Relaxed structures from a DFT study of gaseous Cu(N2); name: (dinitrogen)copper

They can include metastable forms and fragments. An ion may have rearranged or come apart. Learned potentials proposed many of the starting structures.

The neutral form of Cu(N2) (1 Cu and 2 N atoms, doublet), relaxed in ωB97X-D3(BJ):
3
pbc="F F F"
Cu -0.365 1.7 -1.664
N -0.278 -0.782 0.547
N 0.643 -0.918 1.116

The cation of Cu(N2) (1 Cu and 2 N atoms, charge +1, singlet), relaxed in ωB97X-D3(BJ):
3
pbc="F F F"
Cu 0.521 -1.372 -0.802
N -0.091 0.239 0.14
N -0.429 1.133 0.662

The anion of Cu(N2) (1 Cu and 2 N atoms, charge -1, singlet), relaxed in ωB97X-D3(BJ):
3
pbc="F F F"
Cu -0.193 2.401 -2.188
N -0.414 -1.369 1.004
N 0.607 -1.031 1.185
